Relaxed structures from a DFT study of CH4 adsorbed on α-cristobalite SiO2(101) with 4.9 single silanols per nm²

They can include metastable forms and reference structures, such as a clean host or a free molecule. Learned potentials proposed many of the starting structures, and made any amorphous part.

A slab (CH20O64Si32), relaxed in r2SCAN+rVV10 with the first 40 atoms held:
117
Lattice="12.8567 0 0 -2.0524 12.6918 0 0 0 25" pbc="T T F"
H 7.08 2.814 5
H 3.353 5.987 5
H -0.375 9.16 5
H 8.755 12.333 5
H 1.73 0.184 5.474
H 10.859 3.357 5.474
H 7.132 6.53 5.474
H 3.405 9.703 5.474
O 5.86 1.102 6.332
O 2.133 4.275 6.332
O 11.262 7.448 6.332
O 7.535 10.621 6.332
Si 6.589 2.542 6.355
Si 2.862 5.715 6.355
Si -0.866 8.888 6.355
Si 8.264 12.061 6.355
Si 2.254 0.294 6.843
O 9.267 0.518 6.773
Si 11.383 3.467 6.843
O 5.539 3.691 6.773
Si 7.656 6.64 6.843
O 1.812 6.864 6.773
Si 3.929 9.813 6.843
O 10.941 10.037 6.773
O 0 2.816 6.898
O 9.129 5.989 6.898
O 5.402 9.162 6.898
O 1.675 12.335 6.898
Si 5.232 0.017 7.345
O 2.383 1.84 7.29
Si 1.505 3.19 7.345
O 11.512 5.013 7.29
Si 10.634 6.363 7.345
O 7.785 8.186 7.29
Si 6.907 9.536 7.345
O 4.058 11.358 7.29
O 7.806 2.577 7.414
O 4.078 5.75 7.414
O 0.351 8.923 7.414
O 9.48 12.096 7.414
Si 9.105 1.718 7.854
O 10.407 2.675 7.863
Si 5.378 4.892 7.855
O 6.679 5.848 7.863
Si 1.651 8.066 7.851
O 2.953 9.021 7.863
Si 10.78 11.237 7.852
O -0.775 12.194 7.863
O 5.255 0.662 8.821
O 1.512 3.829 8.827
O 10.65 7.004 8.824
O 6.921 10.175 8.825
O 10.59 10.656 9.348
O 8.916 1.143 9.352
O 5.189 4.321 9.355
O 1.464 7.497 9.352
O 9.172 5.358 10.24
O 1.713 11.713 10.228
Si 4.564 0.43 10.254
O 0.032 2.198 10.26
Si 0.835 3.605 10.271
Si 9.962 6.772 10.26
O 5.45 8.529 10.25
Si 6.24 9.944 10.264
O 3.554 1.647 10.572
O -0.161 4.831 10.605
O 8.95 7.989 10.582
O 5.227 11.159 10.587
Si 9.373 1.363 10.892
Si 5.646 4.536 10.897
Si 1.923 7.73 10.888
Si 11.05 10.882 10.885
O 10.841 0.755 11.161
O 7.118 3.936 11.161
O 3.387 7.114 11.162
O 2.048 9.298 11.248
O -0.335 10.279 11.152
O -1.691 12.452 11.237
O 9.49 2.932 11.253
O 5.754 6.103 11.268
O 5.716 0.444 11.39
Si 12.389 1.137 11.389
O 1.997 3.616 11.397
Si 8.667 4.314 11.383
O 11.114 6.793 11.396
Si 4.936 7.488 11.391
O 7.397 9.967 11.395
Si 1.21 10.672 11.372
Si 3.32 2.749 11.74
Si -0.406 5.956 11.748
Si 8.722 9.103 11.739
Si 4.99 12.276 11.74
O 8.309 0.585 11.832
O 4.589 3.747 11.835
O 0.853 6.966 11.83
O 9.992 10.101 11.829
O 8.912 4.995 12.843
O 1.448 11.363 12.831
O -0.227 1.786 12.861
O 5.173 8.17 12.853
O 2.977 1.995 13.142
H 0.684 1.759 13.184
H 9.818 4.948 13.178
O -0.754 5.257 13.176
H 6.081 8.13 13.185
O 8.374 8.371 13.152
H 2.353 11.314 13.169
O 4.637 11.547 13.152
H 3.337 1.11 13.273
H 2.786 5.555 13.348
H 8.769 7.51 13.323
H 5.03 10.685 13.325
H -0.235 4.498 13.456
C 2.703 5.377 14.418
H 2.574 4.312 14.607
H 1.851 5.93 14.809
H 3.612 5.718 14.91

A slab (CH20O64Si32), relaxed in r2SCAN+rVV10 with the first 40 atoms held:
117
Lattice="12.8567 0 0 -2.0524 12.6918 0 0 0 25" pbc="T T F"
H 7.08 2.814 5
H 3.353 5.987 5
H -0.375 9.16 5
H 8.755 12.333 5
H 1.73 0.184 5.474
H 10.859 3.357 5.474
H 7.132 6.53 5.474
H 3.405 9.703 5.474
O 5.86 1.102 6.332
O 2.133 4.275 6.332
O 11.262 7.448 6.332
O 7.535 10.621 6.332
Si 6.589 2.542 6.355
Si 2.862 5.715 6.355
Si -0.866 8.888 6.355
Si 8.264 12.061 6.355
Si 2.254 0.294 6.843
O 9.267 0.518 6.773
Si 11.383 3.467 6.843
O 5.539 3.691 6.773
Si 7.656 6.64 6.843
O 1.812 6.864 6.773
Si 3.929 9.813 6.843
O 10.941 10.037 6.773
O 0 2.816 6.898
O 9.129 5.989 6.898
O 5.402 9.162 6.898
O 1.675 12.335 6.898
Si 5.232 0.017 7.345
O 2.383 1.84 7.29
Si 1.505 3.19 7.345
O 11.512 5.013 7.29
Si 10.634 6.363 7.345
O 7.785 8.186 7.29
Si 6.907 9.536 7.345
O 4.058 11.358 7.29
O 7.806 2.577 7.414
O 4.078 5.75 7.414
O 0.351 8.923 7.414
O 9.48 12.096 7.414
Si 9.105 1.718 7.854
O 10.407 2.675 7.863
Si 5.378 4.892 7.854
O 6.68 5.848 7.863
Si 1.652 8.066 7.851
O 2.953 9.021 7.863
Si 10.78 11.237 7.852
O -0.775 12.194 7.863
O 5.255 0.663 8.821
O 1.512 3.828 8.828
O 10.65 7.004 8.824
O 6.923 10.178 8.824
O 10.591 10.655 9.348
O 8.916 1.143 9.352
O 5.187 4.322 9.354
O 1.465 7.498 9.352
O 9.173 5.359 10.243
O 5.453 8.531 10.247
O 1.714 11.714 10.229
Si 4.565 0.431 10.255
O 0.034 2.199 10.264
Si 0.836 3.606 10.273
Si 9.964 6.773 10.261
Si 6.242 9.946 10.263
O 3.556 1.649 10.575
O -0.159 4.833 10.606
O 8.953 7.99 10.582
O 5.229 11.16 10.586
Si 9.375 1.363 10.892
Si 5.648 4.537 10.893
Si 1.926 7.73 10.887
Si 11.052 10.882 10.885
O 10.843 0.754 11.159
O 7.118 3.933 11.154
O 3.391 7.115 11.157
O 2.051 9.299 11.246
O -0.333 10.279 11.15
O -1.688 12.452 11.235
O 9.491 2.932 11.253
O 5.759 6.104 11.264
O 5.718 0.445 11.39
Si 12.39 1.136 11.39
O 1.999 3.618 11.399
Si 8.667 4.312 11.381
O 11.117 6.795 11.397
Si 4.94 7.489 11.387
O 7.4 9.969 11.394
Si 1.212 10.672 11.373
Si 3.322 2.752 11.741
Si -0.403 5.957 11.749
Si 8.724 9.105 11.739
Si 4.991 12.276 11.739
O 8.31 0.585 11.832
O 4.591 3.751 11.835
O 0.857 6.967 11.831
O 9.994 10.102 11.83
O 8.905 4.991 12.844
O 5.176 8.17 12.849
O 1.45 11.361 12.831
O -0.227 1.78 12.864
O 2.981 2.001 13.146
H 0.682 1.747 13.19
H 9.805 4.928 13.191
O -0.75 5.262 13.179
H 6.083 8.125 13.184
O 8.374 8.375 13.151
H 2.355 11.312 13.169
O 4.638 11.546 13.152
H 3.345 1.118 13.28
H 8.778 7.519 13.328
H 5.033 10.685 13.324
H 2.922 5.584 13.359
H -0.216 4.514 13.463
C 2.689 5.432 14.41
H 2.509 4.374 14.596
H 1.804 6.013 14.668
H 3.529 5.763 15.018

A slab (CH20O64Si32), relaxed in r2SCAN+rVV10 with the first 40 atoms held:
117
Lattice="12.8567 0 0 -2.0524 12.6918 0 0 0 25" pbc="T T F"
H 7.08 2.814 5
H 3.353 5.987 5
H -0.375 9.16 5
H 8.755 12.333 5
H 1.73 0.184 5.474
H 10.859 3.357 5.474
H 7.132 6.53 5.474
H 3.405 9.703 5.474
O 5.86 1.102 6.332
O 2.133 4.275 6.332
O 11.262 7.448 6.332
O 7.535 10.621 6.332
Si 6.589 2.542 6.355
Si 2.862 5.715 6.355
Si -0.866 8.888 6.355
Si 8.264 12.061 6.355
Si 2.254 0.294 6.843
O 9.267 0.518 6.773
Si 11.383 3.467 6.843
O 5.539 3.691 6.773
Si 7.656 6.64 6.843
O 1.812 6.864 6.773
Si 3.929 9.813 6.843
O 10.941 10.037 6.773
O 0 2.816 6.898
O 9.129 5.989 6.898
O 5.402 9.162 6.898
O 1.675 12.335 6.898
Si 5.232 0.017 7.345
O 2.383 1.84 7.29
Si 1.505 3.19 7.345
O 11.512 5.013 7.29
Si 10.634 6.363 7.345
O 7.785 8.186 7.29
Si 6.907 9.536 7.345
O 4.058 11.358 7.29
O 7.806 2.577 7.414
O 4.078 5.75 7.414
O 0.351 8.923 7.414
O 9.48 12.096 7.414
Si 9.105 1.718 7.854
O 10.407 2.675 7.863
Si 5.378 4.892 7.854
O 6.68 5.848 7.863
Si 1.651 8.066 7.851
O 2.953 9.021 7.863
Si 10.78 11.238 7.853
O -0.775 12.193 7.863
O 5.254 0.662 8.821
O 1.513 3.829 8.826
O 10.651 7.004 8.824
O 6.923 10.177 8.824
O 10.588 10.659 9.349
O 8.916 1.145 9.353
O 5.187 4.323 9.355
O 1.461 7.498 9.352
O 9.177 5.354 10.24
O 5.457 8.523 10.245
O 1.718 11.706 10.228
Si 4.567 0.425 10.256
O 0.039 2.19 10.257
Si 0.838 3.6 10.27
Si 9.966 6.769 10.261
Si 6.243 9.94 10.263
O 3.554 1.64 10.578
O -0.163 4.822 10.605
O 8.953 7.984 10.585
O 5.228 11.153 10.588
Si 9.374 1.361 10.893
Si 5.647 4.535 10.896
Si 1.923 7.725 10.888
Si 11.05 10.88 10.887
O -0.334 10.276 11.148
O 10.844 0.755 11.159
O 7.119 3.934 11.155
O 3.39 7.112 11.151
O -1.69 12.448 11.246
O 9.489 2.929 11.259
O 5.757 6.101 11.273
O 2.046 9.292 11.255
O 5.72 0.44 11.39
Si 12.392 1.135 11.389
O 2.001 3.613 11.395
Si 8.668 4.311 11.382
O 11.12 6.792 11.395
Si 4.938 7.486 11.387
O 7.4 9.963 11.394
Si 1.211 10.668 11.373
Si 3.323 2.746 11.742
Si -0.404 5.947 11.748
Si 8.724 9.099 11.74
Si 4.992 12.27 11.74
O 8.312 0.579 11.831
O 4.592 3.743 11.834
O 0.858 6.954 11.83
O 9.993 10.097 11.83
O 8.908 4.996 12.842
O 5.172 8.175 12.846
O 1.445 11.362 12.83
O -0.225 1.792 12.858
O 2.979 1.999 13.148
H 0.683 1.755 13.188
H 9.811 4.942 13.182
O -0.755 5.247 13.175
H 6.078 8.131 13.183
O 8.375 8.369 13.153
H 2.348 11.312 13.172
O 4.641 11.541 13.153
H 3.335 1.112 13.279
H 2.698 5.494 13.289
H 8.767 7.505 13.321
H 5.024 10.673 13.319
H -0.263 4.461 13.43
C 2.835 5.466 14.368
H 3.725 6.036 14.626
H 2.953 4.436 14.698
H 1.968 5.914 14.852

A slab (CH20O64Si32), relaxed in r2SCAN+rVV10 with the first 40 atoms held:
117
Lattice="12.8567 0 0 -2.0524 12.6918 0 0 0 25" pbc="T T F"
H 7.08 2.814 5
H 3.353 5.987 5
H -0.375 9.16 5
H 8.755 12.333 5
H 1.73 0.184 5.474
H 10.859 3.357 5.474
H 7.132 6.53 5.474
H 3.405 9.703 5.474
O 5.86 1.102 6.332
O 2.133 4.275 6.332
O 11.262 7.448 6.332
O 7.535 10.621 6.332
Si 6.589 2.542 6.355
Si 2.862 5.715 6.355
Si -0.866 8.888 6.355
Si 8.264 12.061 6.355
Si 2.254 0.294 6.843
O 9.267 0.518 6.773
Si 11.383 3.467 6.843
O 5.539 3.691 6.773
Si 7.656 6.64 6.843
O 1.812 6.864 6.773
Si 3.929 9.813 6.843
O 10.941 10.037 6.773
O 0 2.816 6.898
O 9.129 5.989 6.898
O 5.402 9.162 6.898
O 1.675 12.335 6.898
Si 5.232 0.017 7.345
O 2.383 1.84 7.29
Si 1.505 3.19 7.345
O 11.512 5.013 7.29
Si 10.634 6.363 7.345
O 7.785 8.186 7.29
Si 6.907 9.536 7.345
O 4.058 11.358 7.29
O 7.806 2.577 7.414
O 4.078 5.75 7.414
O 0.351 8.923 7.414
O 9.48 12.096 7.414
Si 1.653 8.067 7.85
Si 9.105 1.718 7.854
O 10.407 2.675 7.864
Si 5.378 4.891 7.854
O 6.679 5.848 7.863
O 2.953 9.023 7.863
Si 10.78 11.237 7.851
O -0.776 12.194 7.863
O 5.258 0.667 8.819
O 1.5 3.826 8.83
O 10.649 7.002 8.825
O 6.923 10.18 8.823
O 10.593 10.645 9.342
O 8.914 1.141 9.35
O 5.187 4.321 9.354
O 1.476 7.497 9.351
O 9.165 5.364 10.247
O 5.453 8.538 10.25
O 1.703 11.732 10.224
Si 4.565 0.443 10.251
O 0.023 2.217 10.29
Si 0.832 3.62 10.282
Si 9.96 6.775 10.261
Si 6.243 9.952 10.263
O 3.562 1.666 10.568
O -0.15 4.857 10.62
O 8.952 7.996 10.58
O 5.23 11.167 10.585
Si 9.376 1.361 10.889
Si 5.65 4.54 10.892
Si 1.938 7.746 10.883
Si 11.056 10.882 10.877
O -0.329 10.278 11.149
O 10.839 0.745 11.155
O 9.494 2.931 11.245
O 7.118 3.931 11.154
O 3.396 7.123 11.175
O 2.066 9.318 11.227
O -1.684 12.455 11.207
O 5.767 6.109 11.254
O 5.715 0.448 11.39
Si 12.386 1.13 11.396
O 2.003 3.629 11.4
Si 8.667 4.309 11.381
O 11.109 6.797 11.399
Si 4.949 7.493 11.39
O 7.401 9.976 11.393
Si 1.214 10.681 11.365
Si 3.325 2.762 11.739
Si 8.726 9.112 11.736
Si 4.989 12.282 11.738
O 8.307 0.592 11.832
O 4.59 3.767 11.841
Si -0.396 5.987 11.758
O 0.862 7 11.831
O 9.998 10.107 11.827
O 8.904 4.979 12.847
O 1.453 11.365 12.826
O -0.249 1.73 12.887
O 5.197 8.165 12.854
O 2.99 2.005 13.141
O 8.376 8.383 13.15
H 0.665 1.76 13.2
H 9.796 4.892 13.21
O -0.727 5.325 13.205
H 6.108 8.13 13.177
H 2.361 11.32 13.161
O 4.634 11.553 13.151
H 3.342 1.116 13.264
H 8.794 7.535 13.333
H 5.04 10.699 13.332
H 2.584 5.491 13.486
H -0.041 4.813 13.642
H 1.988 4.184 14.544
C 2.392 5.197 14.516
H 1.693 5.899 14.969
H 3.325 5.207 15.073
